Relaxed structures from a DFT study of one Ti atom on free-standing monolayer h-BN with a six-atom hole (one ring)

They can include metastable forms and reference structures, such as a clean host or a free molecule. Learned potentials proposed many of the starting structures, and made any amorphous part.

A slab (B33N33Ti, net moment 4 μB), relaxed in r2SCAN+rVV10:
67
Lattice="14.9964 0 0 -7.4982 12.9873 0 0 0 14" pbc="T T F"
N 3.797 0.7 0.032
N 6.276 0.695 0.033
N 8.757 0.691 0.034
N 11.236 0.671 0.035
B 2.54 1.381 0.032
B 5.034 1.423 0.032
B 7.51 1.42 0.033
B 9.966 1.425 0.035
B 12.193 1.597 0.035
N 0.014 2.74 0.033
N 2.518 2.816 0.032
N 5.022 2.862 0.032
N 7.515 2.866 0.033
N 10.007 2.869 0.035
N 12.52 2.889 0.035
B -1.137 3.536 0.034
B 1.222 3.496 0.032
B 3.757 3.563 0.032
B 6.262 3.59 0.032
B 8.75 3.597 0.034
B 11.235 3.623 0.035
N -1.222 5.002 0.033
N 1.261 4.982 0.032
N 3.763 5.011 0.031
N 6.265 5.032 0.032
N 8.763 5.037 0.033
N 11.262 5.041 0.034
B -2.461 5.744 0.034
B 0.028 5.724 0.033
B 2.504 5.722 0.032
B 5.006 5.745 0.031
B 7.509 5.757 0.032
B 10.01 5.764 0.033
N -2.483 7.192 0.033
N 0.019 7.177 0.033
N 2.517 7.178 0.032
N 5.016 7.192 0.031
N 7.516 7.202 0.032
N 10.015 7.203 0.033
B -3.732 7.932 0.033
B -1.225 7.907 0.033
B 1.269 7.9 0.032
B 3.765 7.921 0.031
B 6.26 7.917 0.031
B 8.766 7.917 0.032
N 1.268 9.346 0.033
N -3.748 9.382 0.033
N -1.235 9.352 0.033
N 3.779 9.365 0.032
N 6.272 9.371 0.032
N 8.77 9.372 0.033
B 7.518 10.008 0.032
B -4.993 10.149 0.033
B -2.483 10.082 0.033
B 0.021 10.067 0.033
B 2.524 10.068 0.033
B 5.027 10.156 0.032
N -2.49 11.523 0.033
N 0.02 11.514 0.033
N 2.526 11.512 0.033
N -5.05 11.596 0.032
N 5.08 11.565 0.033
B -3.754 12.246 0.032
B -1.233 12.237 0.033
B 1.277 12.223 0.034
B 3.83 12.172 0.034
Ti -6.708 12.815 0.032

A slab (B33N33Ti), relaxed in r2SCAN+rVV10:
67
Lattice="14.9964 0 0 -7.4982 12.9873 0 0 0 14" pbc="T T F"
N 3.73 0.714 0.017
N 6.231 0.721 0.018
N 8.727 0.722 0.019
N 11.219 0.709 0.02
B 4.988 1.445 0.017
B 7.474 1.445 0.019
B 2.553 1.481 0.017
B 9.941 1.454 0.02
B 12.175 1.638 0.022
N -0.014 2.813 0.023
N 2.481 2.879 0.019
N 4.982 2.886 0.018
N 7.481 2.888 0.02
N 9.98 2.895 0.022
N 12.498 2.929 0.025
B -1.165 3.592 0.023
B 1.179 3.564 0.02
B 3.735 3.616 0.018
B 6.23 3.615 0.019
B 8.721 3.62 0.021
B 11.21 3.652 0.024
N 1.24 5.04 0.02
N -1.245 5.051 0.022
N 3.741 5.056 0.018
N 6.236 5.054 0.019
N 8.737 5.055 0.021
N 11.241 5.066 0.024
B -2.485 5.778 0.022
B 0.004 5.776 0.021
B 2.484 5.775 0.019
B 4.988 5.788 0.018
B 7.483 5.778 0.019
B 9.987 5.782 0.022
N -2.5 7.221 0.022
N 0.001 7.225 0.02
N 2.504 7.227 0.018
N 5.003 7.231 0.017
N 7.494 7.215 0.018
N 9.997 7.212 0.02
B -3.753 7.945 0.02
B -1.247 7.944 0.021
B 1.254 7.947 0.019
B 8.746 7.925 0.017
B 3.758 7.966 0.018
B 6.254 7.96 0.017
N -3.763 9.39 0.02
N -1.255 9.389 0.02
N 1.255 9.391 0.019
N 3.777 9.412 0.018
N 6.281 9.407 0.017
N 8.753 9.357 0.016
B -5.021 10.123 0.018
B -2.512 10.105 0.019
B 0.001 10.103 0.019
B 2.518 10.109 0.018
B 7.535 10.106 0.016
B 5.044 10.19 0.018
N -2.538 11.55 0.019
N -0.009 11.55 0.019
N -5.105 11.571 0.018
N 2.518 11.553 0.018
N 5.094 11.613 0.019
B -3.824 12.246 0.018
B 3.83 12.212 0.019
B -1.274 12.261 0.018
B 1.257 12.255 0.019
Ti -6.987 12.399 0.019

A slab (B33N33Ti, net moment 4 μB), relaxed in r2SCAN+rVV10:
67
Lattice="14.9964 0 0 -7.4982 12.9873 0 0 0 14" pbc="T T F"
N 3.74 0.709 7
N 6.241 0.715 7
N 8.737 0.716 7
N 11.23 0.703 7.001
B 4.998 1.439 7
B 7.484 1.439 7
B 9.952 1.448 7.001
B 2.563 1.475 6.999
B 12.185 1.632 7.002
N -0.004 2.807 7.001
N 2.491 2.873 7
N 4.993 2.88 7
N 7.491 2.882 7
N 9.99 2.889 7.001
N 12.508 2.923 7.002
B -1.155 3.586 7.002
B 1.189 3.558 7.001
B 3.745 3.611 7
B 6.24 3.608 7
B 8.732 3.614 7
B 11.22 3.646 7.002
N -1.235 5.046 7.002
N 1.25 5.035 7.001
N 6.247 5.048 7
N 8.747 5.049 7
N 3.751 5.05 7
N 11.251 5.061 7.002
B -2.475 5.773 7.002
B 0.015 5.77 7.002
B 2.494 5.769 7.001
B 4.999 5.782 7
B 7.494 5.772 7
B 9.997 5.776 7.001
N -2.49 7.215 7.002
N 0.012 7.219 7.002
N 2.514 7.221 7.001
N 5.013 7.225 6.999
N 7.504 7.209 6.999
N 10.007 7.207 7.001
B -3.743 7.939 7.001
B -1.237 7.938 7.002
B 1.264 7.941 7.001
B 8.756 7.919 6.999
B 3.768 7.96 7
B 6.264 7.954 6.999
N -3.753 9.385 7.002
N -1.245 9.383 7.002
N 1.265 9.385 7.001
N 3.788 9.406 7
N 6.291 9.401 6.999
N 8.763 9.351 6.999
B -5.011 10.118 7
B -2.502 10.099 7.002
B 0.011 10.098 7.002
B 2.528 10.103 7.001
B 7.545 10.1 6.998
B 5.055 10.184 7
N -2.528 11.544 7.001
N 0.001 11.544 7.001
N 2.528 11.547 7.001
N -5.095 11.565 7
N 5.105 11.608 7
B -3.814 12.24 7
B 1.267 12.249 7.001
B 3.841 12.206 7.001
B -1.264 12.255 7.001
Ti -6.98 12.391 6.998
